Relaxed structures from a DFT study of a Ge dangling bond (backed by two Si and one Ge) near the interface of SiO2 on relaxed Si0.5Ge0.5(001)

They can include metastable forms and reference structures, such as a clean host or a free molecule. Learned potentials proposed many of the starting structures, and made any amorphous part.

A reaction's end (Ge47H5O73Si89, net moment 1 μB), relaxed in r2SCAN:
214
Lattice="11.1006 0 0 0 11.1006 0 0.0499 0.6202 30.3851" pbc="T T T"
O 10.431 5.555 0.113
O 10.955 0.368 0.321
O 5.375 9.188 0.406
O 3.534 10.962 0.45
Ge 6.642 1.165 0.522
Ge 1.683 7.329 0.474
Si 4.699 4.786 0.702
Si 6.621 6.304 0.733
Si 0.967 1.476 0.793
Si 9.931 10.281 0.808
Si 9.527 4.457 0.899
Si 5.857 8.306 1.707
Si 2.711 0.329 1.824
Ge 5.631 2.936 1.917
Si 2.854 5.749 1.872
Ge 0.11 8.574 1.925
Si 8.235 0.169 2.044
Ge 10.983 3.046 2.096
Si 8.199 5.654 2.319
Ge 4.236 7.19 3.224
Ge 4.128 1.596 3.29
Si 1.461 4.39 3.302
Ge 9.734 7.183 3.346
Si 6.982 9.748 3.297
Si 1.536 9.903 3.299
Ge 9.603 1.582 3.45
Si 6.939 4.174 3.547
Ge 5.536 11.186 4.639
Ge 0.041 0.134 4.691
Si 2.79 3.002 4.705
Ge 0.038 5.725 4.712
Ge 5.513 5.686 4.733
Si 2.863 8.539 4.695
Si 8.374 8.531 4.762
Si 8.332 2.926 4.919
Ge 6.937 1.464 6.149
Ge 1.436 1.573 6.089
Si 4.117 4.343 6.139
Si 9.74 4.356 6.149
Ge 1.466 7.133 6.089
Ge 6.995 7.086 6.102
Si 4.166 9.888 6.113
Si 9.732 9.893 6.126
Ge 0.045 2.981 7.511
Ge 5.552 2.958 7.499
Si 2.769 5.704 7.513
Si 8.349 5.694 7.512
Ge 0.044 8.531 7.506
Ge 5.587 8.53 7.488
Si 2.795 11.25 7.485
Si 8.352 11.214 7.522
Ge 4.14 1.556 8.898
Ge 9.715 1.554 8.88
Si 1.431 4.342 8.911
Si 6.989 4.318 8.886
Ge 4.156 7.115 8.874
Ge 9.704 7.111 8.892
Si 1.451 9.894 8.899
Si 6.988 9.874 8.902
Si 2.802 2.987 10.28
Si 8.364 2.962 10.265
Ge 5.562 5.691 10.261
Ge 11.099 5.68 10.289
Si 2.807 8.519 10.283
Si 8.328 8.515 10.274
Ge 0.039 11.256 10.288
Ge 5.581 11.253 10.285
Si 9.69 9.883 11.622
Ge 1.457 1.596 11.688
Ge 7.008 1.586 11.679
Si 4.153 4.346 11.666
Si 9.693 4.31 11.679
Ge 1.438 7.082 11.667
Ge 6.963 7.105 11.671
Si 4.17 9.884 11.662
Si 8.308 5.664 13.034
Ge 11.071 8.506 12.99
Si 8.371 11.239 13.035
Si 2.847 11.273 13.037
Ge 0.038 3.008 13.097
Ge 5.611 3.055 13.054
Si 2.77 5.647 13.085
Ge 5.54 8.511 13.081
Si 1.409 9.882 14.269
Ge 4.272 1.59 14.419
Ge 9.716 1.568 14.433
Ge 9.709 7.013 14.389
Si 7.038 9.846 14.404
Si 6.937 4.445 14.533
Ge 4.07 7.098 14.467
Si 1.453 4.308 14.569
Si 2.626 8.532 15.741
Si 8.334 3.009 15.8
Si 8.377 8.446 15.759
Ge 5.725 11.242 15.795
Si 2.84 2.862 15.894
Ge 0.061 5.772 15.936
Ge 5.493 5.845 15.982
Ge 11.087 11.323 15.983
Ge 3.786 10.247 16.869
Si 2.079 0.844 16.981
Si 10.173 9.352 16.97
Si 0.845 7.748 17.104
H 10.453 1.011 17.204
Si 7.113 1.562 17.156
Ge 9.814 4.229 17.311
Si 4.189 4.272 17.267
Si 6.949 7.319 17.273
O 0.063 3.125 17.782
O 8.265 0.903 18.147
O 7.641 6.194 18.223
O 6.402 8.469 18.327
H 3.989 9.862 18.326
Si 5.502 2.674 18.408
O 3.204 5.025 18.394
O 9.731 9.787 18.507
O 1.871 0.748 18.643
H 11.022 2.695 18.634
O 1.082 7.633 18.75
O 4.34 1.612 18.871
Si 8.806 5.502 19.101
Si 8.884 10.968 19.219
Si 2.903 1.549 19.602
O 0.833 5.193 19.628
O 9.829 6.664 19.611
Si 2.308 4.555 19.665
O 2.185 2.973 19.756
O 6.255 3.142 19.768
Si 6.551 9.073 19.825
Si 0.329 6.714 19.852
O 7.596 10.295 19.938
O 9.867 0.649 20.276
O 8.125 4.831 20.418
O 5.102 9.597 20.359
Si 6.688 4.224 20.869
O 5.535 5.357 20.914
O 7.049 7.92 20.87
O 3.195 0.968 21.066
O 2.95 4.997 21.073
O 3.88 7.402 21.106
O 0.656 7.207 21.351
Si 4.173 5.887 21.585
Si 4.313 8.88 21.59
Si 10.416 11.386 21.769
O 9.906 9.876 22.003
O 0.917 11.389 22.03
O 3.015 9.694 22.074
O 6.822 3.461 22.275
Si 2.513 11.228 22.251
Si 6.834 7.917 22.479
O 9.755 1.279 22.844
O 5.42 8.677 22.782
Si 0.532 6.931 22.935
O 6.836 6.408 23.038
O 4.195 5.785 23.201
O 10.994 5.486 23.271
O 8.01 8.646 23.262
Si 9.529 9.111 23.364
O 1.965 7.068 23.65
O 10.629 7.981 23.616
O 3.04 0.633 23.694
Si 6.51 3.035 23.798
O 5.105 2.261 23.919
O 9.707 3.493 24.143
Si 9.233 1.976 24.201
O 7.622 1.963 24.267
Si 3.199 6.324 24.363
Si 10.075 4.996 24.509
Si 7.14 5.9 24.55
O 9.538 10.066 24.631
Si 4.002 1.414 24.74
O 6.551 4.394 24.699
O 8.742 5.882 24.714
O 2.725 5.061 25.234
O 3.935 7.396 25.314
O 3.082 2.478 25.522
O 9.804 1.303 25.561
O 6.507 6.96 25.607
O 4.688 11.531 25.843
O 10.885 5.058 25.898
Si 10.133 10.852 25.87
O 0.635 10.644 26.003
Si 3.143 3.9 26.264
Si 5.178 7.571 26.333
O 5.253 9.132 26.767
O 4.589 4.183 26.925
Si 4.49 10.527 27.113
O 9.453 10.27 27.222
O 2.897 10.287 27.29
Si 1.426 10.908 27.398
O 2.135 3.87 27.5
Si 10.607 5.027 27.482
O 1.36 1.386 27.68
O 4.955 6.69 27.674
O 9.102 5.541 27.81
O 10.797 3.514 28.073
Si 5.146 5.135 28.102
O 0.565 6.049 28.175
Si 1.173 2.859 28.284
O 6.695 4.699 28.252
O 5 11.143 28.54
Si 10.143 9.703 28.573
O 0.608 10.163 28.581
O 10.192 8.104 28.724
Si 7.97 5.388 28.953
Si 0.156 7.052 29.383
O 4.399 4.956 29.527
O 7.444 6.789 29.627
H 7.412 2.296 29.668
O 1.591 2.831 29.837
O 9.319 10.32 29.813
O 8.579 4.435 30.134
Si 5.048 11.264 30.179
H 2.763 8.948 30.338

A reaction's end (Ge47H5O73Si89, net moment 1 μB), relaxed in r2SCAN:
214
Lattice="11.1006 0 0 0 11.1006 0 0.0499 0.6202 30.3851" pbc="T T T"
O 10.463 5.523 0.125
O 10.963 0.371 0.323
O 5.376 9.189 0.414
O 3.538 10.967 0.445
Ge 6.651 1.163 0.529
Ge 1.696 7.326 0.488
Si 4.705 4.787 0.705
Si 6.624 6.304 0.74
Si 0.97 1.48 0.804
Si 9.937 10.284 0.809
Si 9.532 4.446 0.908
Si 5.86 8.305 1.714
Si 2.718 0.329 1.825
Ge 5.635 2.935 1.918
Si 2.861 5.743 1.883
Ge 0.114 8.573 1.925
Si 8.242 0.166 2.052
Ge 10.981 3.038 2.115
Si 8.206 5.653 2.321
Ge 4.243 7.186 3.233
Ge 4.135 1.594 3.292
Si 1.465 4.386 3.31
Ge 9.741 7.182 3.349
Si 6.988 9.744 3.303
Si 1.541 9.901 3.3
Ge 9.605 1.572 3.466
Si 6.944 4.171 3.548
Ge 5.54 11.184 4.644
Ge 0.047 0.126 4.7
Si 2.796 2.996 4.71
Ge 0.043 5.724 4.718
Ge 5.52 5.68 4.739
Si 2.866 8.536 4.698
Si 8.38 8.527 4.768
Si 8.331 2.923 4.926
Ge 1.441 1.567 6.095
Si 4.123 4.337 6.144
Ge 1.471 7.131 6.095
Ge 7.002 7.08 6.107
Si 4.169 9.884 6.116
Si 9.737 9.886 6.136
Ge 6.938 1.461 6.157
Si 9.74 4.356 6.151
Ge 0.044 2.978 7.506
Ge 5.554 2.952 7.51
Si 2.775 5.698 7.515
Si 8.354 5.69 7.52
Ge 0.049 8.524 7.517
Ge 5.592 8.526 7.487
Si 2.8 11.243 7.492
Si 8.356 11.211 7.528
Ge 4.142 1.547 8.91
Ge 9.719 1.555 8.883
Si 1.431 4.334 8.903
Si 6.996 4.312 8.895
Ge 4.165 7.109 8.874
Ge 9.709 7.105 8.904
Si 1.456 9.889 8.909
Si 6.991 9.868 8.904
Si 2.791 2.979 10.277
Si 8.367 2.955 10.277
Ge 5.569 5.686 10.266
Ge 11.108 5.666 10.292
Si 2.818 8.509 10.284
Si 8.332 8.515 10.28
Ge 5.59 11.243 10.294
Ge 0.041 11.258 10.291
Si 4.142 4.338 11.649
Si 9.69 9.892 11.625
Ge 1.46 1.588 11.702
Ge 7.013 1.573 11.694
Si 9.704 4.299 11.69
Ge 1.447 7.072 11.66
Ge 6.974 7.1 11.678
Si 4.183 9.871 11.669
Ge 5.592 3.051 13.035
Si 8.327 5.664 13.041
Ge 11.078 8.497 12.957
Si 2.855 11.255 13.038
Ge 0.039 2.994 13.121
Si 2.781 5.639 13.08
Ge 5.553 8.501 13.094
Si 8.379 11.236 13.065
Si 1.395 9.87 14.266
Ge 4.274 1.579 14.424
Ge 9.732 7.024 14.389
Si 7.049 9.828 14.432
Ge 9.724 1.562 14.49
Si 6.925 4.438 14.498
Ge 4.087 7.075 14.475
Si 1.471 4.302 14.569
Si 2.637 8.515 15.724
Si 8.3 3.029 15.775
Si 8.395 8.427 15.795
Ge 0.096 11.191 15.786
Ge 5.734 11.236 15.817
Si 2.836 2.845 15.903
Ge 0.093 5.78 15.931
Ge 5.534 5.832 15.979
Ge 3.76 10.253 16.861
Si 2.015 0.832 16.994
Si 10.187 9.389 16.974
Ge 9.575 4.469 17.148
Si 0.851 7.763 17.102
Si 7.154 1.561 17.166
Si 4.234 4.245 17.242
Si 6.919 7.353 17.316
O 8.411 0.954 18.105
O 10.895 2.547 18.099
H 10.123 2.011 18.328
O 6.325 8.572 18.278
H 3.945 9.856 18.317
Si 5.521 2.641 18.417
O 3.284 5.029 18.384
O 7.467 6.35 18.475
O 9.756 9.81 18.523
O 1.882 0.69 18.666
O 1.082 7.625 18.749
O 4.355 1.571 18.863
H 0.291 2.666 18.92
Si 8.728 5.552 19.087
Si 8.885 10.975 19.224
O 0.871 5.155 19.537
Si 2.918 1.525 19.588
Si 2.362 4.556 19.626
O 9.839 6.624 19.608
O 2.187 2.966 19.65
O 6.205 3.127 19.805
Si 0.34 6.664 19.819
Si 6.493 9.13 19.792
O 7.536 10.366 19.87
O 9.841 0.656 20.303
O 8.139 4.772 20.395
O 5.05 9.638 20.355
Si 6.689 4.22 20.874
O 5.557 5.376 20.928
O 7.02 8.002 20.852
O 3.176 1.016 21.084
O 2.978 4.969 21.05
O 3.865 7.406 21.097
O 0.689 7.105 21.329
Si 4.179 5.893 21.577
Si 4.274 8.896 21.579
Si 10.399 11.387 21.792
O 9.936 9.858 21.99
O 0.898 11.441 22.049
O 2.971 9.712 22.052
O 6.829 3.467 22.285
Si 2.495 11.253 22.257
Si 6.808 7.972 22.462
O 5.38 8.704 22.773
O 9.694 1.244 22.872
Si 0.522 6.863 22.913
O 6.842 6.461 23.019
O 4.178 5.794 23.191
O 7.975 8.725 23.243
O 11.01 5.413 23.27
Si 9.526 9.084 23.338
O 10.559 7.888 23.536
O 3.038 0.632 23.7
O 1.935 7.055 23.661
Si 6.488 3.056 23.806
O 5.08 2.285 23.92
Si 9.195 1.952 24.234
O 9.71 3.454 24.191
O 7.585 1.982 24.303
Si 3.188 6.326 24.362
Si 10.073 4.968 24.513
Si 7.136 5.925 24.526
O 9.616 9.999 24.627
Si 3.993 1.421 24.748
O 6.518 4.431 24.681
O 8.738 5.861 24.682
O 2.732 5.06 25.239
O 3.933 7.401 25.302
O 3.067 2.475 25.535
O 9.75 1.248 25.581
O 6.514 6.987 25.587
O 4.689 11.54 25.847
O 10.878 5.071 25.902
Si 10.141 10.812 25.878
O 0.648 10.664 26.02
Si 3.143 3.9 26.274
Si 5.179 7.578 26.321
O 5.248 9.137 26.762
O 4.592 4.173 26.931
Si 4.495 10.535 27.118
O 9.461 10.21 27.218
O 2.903 10.3 27.308
Si 1.43 10.917 27.421
O 2.137 3.877 27.511
Si 10.609 5.037 27.487
O 1.362 1.392 27.715
O 4.962 6.686 27.654
O 9.105 5.551 27.816
O 10.798 3.523 28.076
Si 5.153 5.136 28.099
O 0.572 6.057 28.173
Si 1.173 2.872 28.302
O 6.702 4.701 28.252
O 5.017 11.145 28.543
Si 10.148 9.687 28.587
O 0.611 10.154 28.59
O 10.194 8.093 28.769
Si 7.973 5.39 28.958
Si 0.173 7.041 29.402
O 4.406 4.968 29.526
O 7.444 6.789 29.632
H 7.423 2.293 29.675
O 9.321 10.331 29.81
O 1.586 2.856 29.855
O 8.583 4.436 30.137
Si 5.056 11.265 30.184
H 2.776 8.945 30.351

A reaction's end (Ge47H5O73Si89, net moment 1 μB), relaxed in r2SCAN:
214
Lattice="11.1006 0 0 0 11.1006 0 0.0499 0.6202 30.3851" pbc="T T T"
O 10.466 5.506 0.088
O 10.961 0.37 0.324
O 5.361 9.193 0.424
O 3.529 10.979 0.445
Ge 6.653 1.159 0.528
Ge 1.689 7.319 0.457
Si 4.702 4.771 0.71
Si 6.615 6.301 0.73
Si 0.958 1.483 0.823
Si 9.933 10.284 0.806
Si 9.529 4.446 0.887
Si 5.861 8.3 1.709
Si 2.717 0.333 1.829
Ge 5.649 2.931 1.922
Si 2.859 5.741 1.866
Ge 0.121 8.57 1.907
Si 8.245 0.164 2.052
Ge 10.97 3.044 2.12
Si 8.211 5.657 2.303
Ge 4.249 7.176 3.221
Ge 4.149 1.588 3.29
Si 1.475 4.382 3.299
Ge 9.756 7.176 3.334
Si 6.999 9.734 3.297
Si 1.551 9.892 3.289
Ge 9.611 1.566 3.465
Si 6.966 4.168 3.539
Ge 5.559 11.178 4.636
Ge 0.065 0.122 4.688
Si 2.814 2.995 4.7
Ge 0.062 5.722 4.705
Ge 5.539 5.676 4.725
Si 2.883 8.531 4.686
Si 8.401 8.521 4.756
Si 8.349 2.92 4.921
Ge 6.961 1.454 6.147
Ge 1.467 1.56 6.082
Si 4.148 4.332 6.133
Si 9.772 4.344 6.136
Ge 1.495 7.124 6.082
Ge 7.029 7.07 6.093
Si 4.193 9.875 6.103
Si 9.763 9.879 6.123
Ge 5.584 2.948 7.498
Ge 0.079 2.972 7.496
Si 2.805 5.696 7.502
Si 8.391 5.677 7.499
Ge 0.081 8.521 7.503
Ge 5.623 8.52 7.471
Si 2.832 11.238 7.477
Si 8.387 11.207 7.513
Ge 4.179 1.538 8.893
Ge 9.759 1.543 8.869
Si 1.469 4.327 8.892
Si 7.041 4.301 8.874
Ge 4.201 7.104 8.858
Ge 9.75 7.088 8.88
Si 1.495 9.882 8.893
Si 7.029 9.859 8.886
Ge 5.624 5.685 10.234
Si 8.375 8.496 10.248
Si 8.414 2.945 10.261
Si 2.838 2.974 10.261
Ge 0.053 5.665 10.28
Si 2.861 8.507 10.27
Ge 0.085 11.249 10.275
Ge 5.632 11.236 10.274
Si 4.215 4.332 11.614
Si 9.745 9.852 11.589
Ge 1.506 1.584 11.683
Ge 7.071 1.55 11.674
Si 9.751 4.294 11.672
Ge 1.505 7.063 11.651
Ge 7.017 7.099 11.657
Si 4.23 9.867 11.655
Ge 5.648 3.031 13.003
Si 2.878 5.641 13.048
Si 8.37 5.662 13.014
Ge 0.039 8.493 12.952
Si 8.431 11.179 13.022
Si 2.906 11.256 13.021
Ge 0.093 2.996 13.1
Ge 5.603 8.501 13.083
Si 1.458 9.871 14.262
Ge 9.778 1.505 14.409
Ge 4.332 1.578 14.401
Ge 9.777 7.024 14.359
Si 7.097 9.814 14.435
Si 1.569 4.309 14.511
Si 6.968 4.426 14.458
Ge 4.158 7.08 14.483
Si 8.331 2.943 15.655
Si 2.704 8.526 15.729
Ge 0.22 5.822 15.835
Si 8.452 8.412 15.796
Ge 0.166 11.215 15.768
Ge 5.78 11.247 15.802
Si 2.913 2.864 15.876
Ge 5.594 5.806 15.983
Ge 9.93 4.167 16.935
Si 10.244 9.419 16.94
Ge 3.811 10.28 16.852
Si 2.085 0.888 16.976
Si 0.903 7.796 17.097
Si 7.16 1.594 17.15
Si 4.24 4.282 17.269
Si 7.074 7.207 17.338
O 0.04 2.948 17.544
O 8.389 0.954 18.071
O 7.772 6.08 18.303
H 4.026 9.897 18.309
H 10.866 2.563 18.385
O 3.235 5.074 18.357
O 6.445 8.342 18.363
Si 5.598 2.757 18.46
O 9.822 9.858 18.481
O 1.973 0.787 18.643
O 1.074 7.715 18.756
O 4.449 1.744 19.065
H 9.438 4.344 19.184
Si 8.911 10.998 19.175
O 0.784 5.258 19.455
Si 8.751 5.599 19.505
Si 2.935 1.644 19.628
Si 2.26 4.627 19.581
O 2.163 3.046 19.669
O 6.496 3.356 19.69
O 9.824 6.791 19.745
Si 0.339 6.769 19.847
Si 6.553 9.071 19.808
O 7.584 10.312 19.808
O 9.836 0.673 20.282
O 5.097 9.609 20.313
O 7.926 5.234 20.848
O 5.324 5.328 20.906
O 7.047 7.992 20.929
Si 6.585 4.339 20.968
O 2.766 5.106 21.034
O 3.095 1.111 21.131
O 3.818 7.466 21.125
O 0.743 7.167 21.357
Si 4.011 5.936 21.59
Si 4.276 8.949 21.559
Si 10.343 11.39 21.782
O 2.979 9.779 22.003
O 9.806 9.882 21.985
O 0.838 11.389 22.071
O 6.62 3.438 22.29
Si 2.441 11.285 22.266
Si 6.76 7.985 22.528
O 5.358 8.782 22.776
O 9.652 1.27 22.851
Si 0.497 6.905 22.93
O 6.676 6.479 23.092
O 10.96 5.454 23.247
O 4.049 5.786 23.195
O 7.933 8.686 23.347
Si 9.471 9.109 23.355
O 10.527 7.932 23.529
O 2.96 0.632 23.731
Si 6.406 3.048 23.836
O 1.867 7.091 23.752
O 5.005 2.283 23.996
O 9.627 3.488 24.132
Si 9.143 1.974 24.208
O 7.532 1.978 24.276
Si 3.124 6.33 24.407
Si 10.016 4.989 24.479
Si 7.078 5.926 24.566
O 9.604 10.049 24.623
O 6.488 4.42 24.711
O 8.686 5.891 24.652
Si 3.913 1.405 24.79
O 2.686 5.056 25.28
O 3.918 7.386 25.326
O 9.712 1.296 25.565
O 2.99 2.457 25.587
O 6.492 6.962 25.674
O 10.822 5.048 25.871
Si 10.114 10.863 25.879
O 4.626 11.513 25.866
O 0.621 10.722 26.037
Si 3.104 3.892 26.304
Si 5.142 7.559 26.371
O 5.204 9.118 26.808
O 4.568 4.149 26.937
Si 4.453 10.521 27.147
O 9.432 10.247 27.216
O 2.861 10.295 27.349
Si 1.398 10.936 27.447
Si 10.576 5.041 27.461
O 2.12 3.898 27.558
O 4.897 6.663 27.696
O 1.344 1.405 27.769
O 9.072 5.551 27.796
O 10.776 3.541 28.08
Si 5.122 5.108 28.113
O 0.535 6.086 28.117
O 6.678 4.693 28.25
Si 1.148 2.892 28.334
Si 10.108 9.699 28.582
O 0.572 10.158 28.598
O 4.998 11.147 28.553
O 10.155 8.104 28.763
Si 7.952 5.386 28.947
Si 0.15 7.049 29.367
O 4.393 4.915 29.545
O 7.429 6.788 29.62
H 7.423 2.283 29.671
O 9.293 10.341 29.814
O 1.559 2.888 29.886
O 8.57 4.435 30.124
Si 5.047 11.269 30.192
H 2.771 8.936 30.321

A reaction's end (Ge47H5O73Si89, net moment 1 μB), relaxed in HSE06:
214
Lattice="11.1006 0 0 0 11.1006 0 0.0499 0.6202 30.3851" pbc="T T T"
O 10.506 5.487 0.175
O 10.967 0.374 0.347
O 5.379 9.192 0.428
Ge 6.659 1.162 0.533
Ge 1.713 7.322 0.517
O 3.551 10.971 0.46
Si 4.714 4.8 0.736
Si 0.969 1.487 0.816
Si 6.629 6.311 0.774
Si 9.942 10.285 0.815
Si 9.533 4.44 0.938
Si 5.861 8.315 1.729
Si 2.724 0.339 1.828
Ge 5.649 2.937 1.927
Si 2.872 5.745 1.913
Ge 0.123 8.576 1.937
Si 8.246 0.165 2.059
Ge 10.982 3.032 2.146
Si 8.215 5.661 2.343
Ge 4.249 7.197 3.249
Ge 4.14 1.604 3.3
Si 1.47 4.388 3.328
Si 6.994 9.748 3.312
Si 1.548 9.913 3.306
Ge 9.749 7.192 3.364
Ge 9.603 1.567 3.484
Si 6.953 4.173 3.56
Ge 5.546 11.191 4.647
Ge 0.053 0.128 4.709
Si 2.803 3.003 4.722
Ge 0.049 5.729 4.729
Ge 5.53 5.687 4.743
Si 2.872 8.55 4.706
Si 8.385 8.536 4.777
Si 8.337 2.928 4.94
Ge 1.448 1.573 6.102
Si 4.13 4.348 6.147
Ge 1.478 7.141 6.101
Ge 7.011 7.086 6.113
Si 4.175 9.895 6.122
Si 9.742 9.894 6.142
Ge 6.941 1.466 6.164
Si 9.748 4.36 6.161
Ge 0.056 2.984 7.517
Ge 5.56 2.964 7.511
Si 2.784 5.708 7.517
Si 8.363 5.697 7.524
Ge 0.055 8.535 7.52
Ge 5.599 8.534 7.49
Si 8.364 11.218 7.531
Si 2.806 11.252 7.497
Ge 4.147 1.56 8.91
Ge 9.726 1.559 8.889
Si 1.447 4.345 8.908
Si 7.002 4.323 8.893
Ge 4.169 7.121 8.877
Ge 9.716 7.115 8.904
Si 1.462 9.9 8.909
Si 7.001 9.877 8.904
Si 2.805 2.992 10.285
Si 8.375 2.97 10.27
Ge 0.021 5.681 10.287
Ge 5.577 5.698 10.263
Si 2.82 8.524 10.281
Si 8.339 8.524 10.278
Ge 0.049 11.262 10.299
Ge 5.597 11.255 10.285
Si 9.699 9.886 11.632
Ge 1.465 1.603 11.702
Ge 7.021 1.587 11.681
Si 9.716 4.315 11.675
Si 4.161 4.352 11.658
Ge 1.455 7.086 11.662
Ge 6.978 7.114 11.673
Si 4.186 9.886 11.657
Ge 5.613 3.055 13.039
Si 8.342 5.677 13.019
Ge 11.086 8.497 12.98
Si 8.384 11.248 13.044
Si 2.863 11.268 13.029
Ge 0.044 3.018 13.113
Si 2.792 5.657 13.076
Ge 5.55 8.518 13.082
Si 1.408 9.89 14.266
Ge 4.272 1.594 14.414
Ge 9.723 7.022 14.403
Si 7.04 9.862 14.405
Ge 9.716 1.58 14.459
Si 6.968 4.444 14.48
Ge 4.092 7.097 14.471
Si 1.465 4.343 14.56
Si 2.632 8.531 15.728
Si 8.336 3.031 15.79
Si 8.39 8.478 15.756
Ge 0.093 11.229 15.757
Ge 5.729 11.261 15.806
Si 2.833 2.882 15.873
Ge 5.571 5.838 15.927
Ge 0.069 5.767 15.966
Ge 3.756 10.276 16.849
Si 10.193 9.425 16.934
Si 2.019 0.868 16.953
Si 0.834 7.791 17.1
Si 7.156 1.571 17.163
Si 4.289 4.244 17.18
Ge 9.818 4.184 17.29
Si 6.98 7.32 17.264
O 8.381 0.939 18.088
O 7.7 6.255 18.236
O 3.434 5.084 18.344
O 6.344 8.444 18.294
H 3.935 9.898 18.312
Si 5.499 2.628 18.393
O 9.786 9.842 18.483
O 1.82 0.775 18.616
O 4.324 1.553 18.802
O 1.017 7.738 18.756
Si 8.818 5.44 19.08
Si 8.883 10.973 19.189
O 0.997 5.256 19.336
Si 2.886 1.577 19.533
O 2.232 3.044 19.544
Si 2.449 4.623 19.535
O 9.876 6.543 19.637
O 6.067 3.177 19.804
Si 0.372 6.672 19.794
Si 6.505 9.085 19.772
O 7.548 10.313 19.81
H 0.164 3.188 20.049
O 9.786 0.627 20.33
H 9.914 2.553 20.307
O 8.026 4.807 20.344
O 5.062 9.626 20.302
O 10.403 3.372 20.43
Si 6.609 4.255 20.858
O 7.017 7.995 20.866
O 3.111 1.093 21.041
O 2.976 5.003 20.999
O 5.526 5.444 20.971
O 3.818 7.455 21.084
O 0.748 6.989 21.327
Si 4.261 8.938 21.539
Si 4.13 5.949 21.574
Si 10.38 11.361 21.81
O 2.974 9.785 21.99
O 10.003 9.811 21.989
O 0.873 11.482 22.046
Si 2.471 11.31 22.223
O 6.778 3.481 22.255
Si 6.788 8.027 22.472
O 5.352 8.749 22.742
O 9.621 1.155 22.905
Si 0.473 6.756 22.897
O 6.846 6.533 23.056
O 4.085 5.854 23.181
O 7.926 8.857 23.222
O 11.029 5.292 23.292
Si 9.514 9.021 23.297
O 10.365 7.686 23.374
O 3.009 0.665 23.675
O 1.823 7.059 23.736
Si 6.441 3.079 23.775
O 5.072 2.247 23.894
Si 9.168 1.891 24.267
O 7.575 2.07 24.3
O 9.856 3.319 24.331
Si 3.126 6.358 24.385
Si 10.084 4.878 24.537
Si 7.105 5.912 24.528
O 6.39 4.459 24.635
O 9.777 9.801 24.645
Si 3.975 1.42 24.736
O 8.691 5.689 24.662
O 2.741 5.079 25.273
O 3.915 7.422 25.302
O 3.084 2.497 25.531
O 9.592 1.079 25.592
O 6.509 6.975 25.607
O 4.646 11.527 25.84
O 10.858 5.126 25.925
Si 10.132 10.698 25.89
O 0.639 10.692 26.06
Si 3.147 3.908 26.291
Si 5.166 7.579 26.32
O 5.235 9.138 26.762
O 4.583 4.17 26.976
Si 4.478 10.532 27.123
O 9.46 10.078 27.223
O 2.891 10.301 27.34
O 2.129 3.867 27.515
Si 10.602 5.05 27.506
Si 1.42 10.919 27.456
O 4.945 6.691 27.652
O 1.363 1.388 27.766
O 9.104 5.562 27.856
O 10.79 3.526 28.065
Si 5.147 5.152 28.123
O 0.573 6.05 28.205
Si 1.162 2.878 28.314
O 6.696 4.722 28.28
O 5.015 11.139 28.546
Si 10.147 9.648 28.617
O 0.601 10.136 28.609
O 10.198 8.068 28.861
Si 7.969 5.402 28.99
Si 0.191 7.015 29.449
O 4.411 5.006 29.555
H 7.433 2.299 29.682
O 7.441 6.796 29.668
O 9.325 10.341 29.815
O 1.557 2.883 29.871
O 8.578 4.447 30.166
Si 5.06 11.262 30.186
H 2.791 8.936 30.366
